Relaxed structures: H3SBr

In H3SBr, a fraction x of the Br atoms was replaced by I. Every composition used one cell of 10 atoms with 2 of these sites, and the atoms and the lattice relaxed.

H3SBr (R3m), relaxed in PBEsol+D3(BJ) (GPAW) (doubtful: it relaxed to a cell whose proportions differ from the given one's by over 8%):
{"group": "R3m", "cell": {"a": 5.413, "c": 8.139}, "sites": [["Br", "3a", 0, 0, 0.4499], ["H", "9b", 0.0747, 0.5373, 0.6681], ["S", "3a", 0, 0, 0.9108]]}

H3SBr (R3m), relaxed in rev-vdW-DF2 (CP2K):
{"group": "R3m", "cell": {"a": 5.538, "c": 8.57}, "sites": [["Br", "3a", 0, 0, 0.4505], ["H", "9b", 0.0833, 0.5417, 0.6668], ["S", "3a", 0, 0, 0.9141]]}

H6S2IBr (R3m), relaxed in rVV10 (our DFT code) (doubtful: two programs disagree under rVV10):
{"group": "R3m", "cell": {"a": 5.652, "c": 18.271}, "sites": [["Br", "3a", 0, 0, 0.7278], ["H", "9b", 0.2108, 0.4217, 0.6739], ["H", "9b", 0.2121, 0.4242, 0.1575], ["I", "3a", 0, 0, 0.2262], ["S", "3a", 0, 0, 0.4496], ["S", "3a", 0, 0, 0.9673]]}

H6S2IBr (R3m), relaxed in r2SCAN+D3(BJ) (our DFT code) (doubtful: it relaxed to a cell whose proportions differ from the given one's by over 8%):
{"group": "R3m", "cell": {"a": 5.651, "c": 18.01}, "sites": [["Br", "3a", 0, 0, 0.7261], ["H", "9b", 0.2112, 0.4225, 0.6752], ["H", "9b", 0.2125, 0.4249, 0.1571], ["I", "3a", 0, 0, 0.2235], ["S", "3a", 0, 0, 0.4494], ["S", "3a", 0, 0, 0.9688]]}

H6S2IBr (R3m), relaxed in PBEsol+D3(BJ) (GPAW) (doubtful: it relaxed to a cell whose proportions differ from the given one's by over 8%):
{"group": "R3m", "cell": {"a": 5.523, "c": 17.053}, "sites": [["Br", "3a", 0, 0, 0.7274], ["H", "9b", 0.2062, 0.4124, 0.6753], ["H", "9b", 0.2079, 0.4158, 0.1579], ["I", "3a", 0, 0, 0.2255], ["S", "3a", 0, 0, 0.4466], ["S", "3a", 0, 0, 0.9657]]}

H6S2IBr (R3m), relaxed in rev-vdW-DF2 (CP2K):
{"group": "R3m", "cell": {"a": 5.652, "c": 18.206}, "sites": [["Br", "3a", 0, 0, 0.2727], ["H", "9b", 0.0879, 0.5439, 0.6586], ["H", "9b", 0.0907, 0.5454, 0.1762], ["I", "3a", 0, 0, 0.7744], ["S", "3a", 0, 0, 0.0323], ["S", "3a", 0, 0, 0.5511]]}

H3SI (R3m), relaxed in HSE06+D3 (VASP):
{"group": "R3m", "cell": {"a": 5.813, "c": 9.579}, "sites": [["H", "9b", 0.0991, 0.5495, 0.6638], ["I", "3a", 0, 0, 0.4518], ["S", "3a", 0, 0, 0.9216]]}

H3SI (R3m), relaxed in rVV10 (our DFT code):
{"group": "R3m", "cell": {"a": 5.869, "c": 9.006}, "sites": [["H", "9b", 0.0983, 0.5492, 0.6648], ["I", "3a", 0, 0, 0.4547], ["S", "3a", 0, 0, 0.9157]]}

H3SI (R3m), relaxed in r2SCAN+D3(BJ) (our DFT code) (doubtful: it relaxed to a cell whose proportions differ from the given one's by over 8%):
{"group": "R3m", "cell": {"a": 5.867, "c": 8.92}, "sites": [["H", "9b", 0.0992, 0.5496, 0.6657], ["I", "3a", 0, 0, 0.4503], ["S", "3a", 0, 0, 0.9175]]}

H3SI (R3m), relaxed in rev-vdW-DF2 (CP2K):
{"group": "R3m", "cell": {"a": 5.863, "c": 9.041}, "sites": [["H", "9b", 0.098, 0.549, 0.6651], ["I", "3a", 0, 0, 0.4539], ["S", "3a", 0, 0, 0.9158]]}
